Relaxed surfaces of Bi4Cu4S9 (Pnma)

Miller indices refer to the conventional cell with roughly a = 32.0 Å, b = 4.0 Å, c = 11.6 Å. A slab's termination, or an adsorbate's site, needn't be the most stable one. Unless it was free, the lattice is the bulk crystal's, which may come from another functional.

A (100) slab (16 Bi, 16 Cu and 36 S atoms), relaxed in r2SCAN:
68
Lattice="3.9237 0 0 0 11.6162 0 0 0 45.5409" pbc="T T F"
S 0.981 11.58 7.128
Bi 2.943 1.621 7.768
Cu 0.981 9.81 8.453
S 2.943 8.818 8.698
S 0.981 3.753 9.03
Cu 2.943 4.814 9.534
S 2.943 7.035 9.917
S 2.943 0.904 10.23
Cu 2.943 10.302 10.424
Bi 0.981 2.622 11.391
S 0.981 9.698 11.711
Bi 0.981 7.085 11.902
S 2.943 4.504 12.025
S 2.943 1.347 13.822
Bi 2.943 10.101 13.944
S 2.943 7.337 14.165
Cu 2.943 4.906 14.283
Cu 0.981 6.787 15.3
S 0.981 4.3 15.413
Bi 0.981 1.531 15.674
S 0.981 10.294 15.793
S 0.981 7.077 17.543
Bi 2.943 4.61 17.661
S 2.943 1.961 17.903
Bi 2.943 8.888 18.251
Cu 0.981 1.306 19.139
S 0.981 10.687 19.378
S 0.981 4.682 19.696
S 2.943 7.828 20.654
S 0.981 2.876 20.845
Cu 2.943 1.837 21.012
Cu 0.981 6.572 21.002
Bi 0.981 9.906 21.833
S 2.943 0.084 22.368
S 0.981 5.892 23.173
Bi 2.943 4.098 23.708
Cu 2.943 0.764 24.539
Cu 0.981 7.645 24.529
S 2.943 8.684 24.696
S 0.981 2.019 24.887
S 2.943 10.49 25.845
S 2.943 4.879 26.163
Cu 2.943 7.114 26.402
Bi 0.981 3.08 27.29
S 0.981 7.769 27.638
Bi 0.981 10.418 27.88
S 2.943 1.269 27.998
S 2.943 4.486 29.748
Bi 2.943 7.339 29.867
S 2.943 10.108 30.128
Cu 2.943 0.979 30.241
Cu 0.981 10.714 31.258
S 0.981 1.529 31.376
Bi 0.981 4.293 31.597
S 0.981 7.156 31.719
S 0.981 10.312 33.516
Bi 2.943 1.277 33.639
S 2.943 3.89 33.83
Bi 2.943 8.43 34.15
Cu 0.981 4.494 35.117
S 0.981 6.712 35.311
S 0.981 1.227 35.624
Cu 0.981 10.622 36.007
S 2.943 9.562 36.511
S 0.981 3.01 36.843
Cu 2.943 4.002 37.088
Bi 0.981 7.429 37.772
S 2.943 5.772 38.413
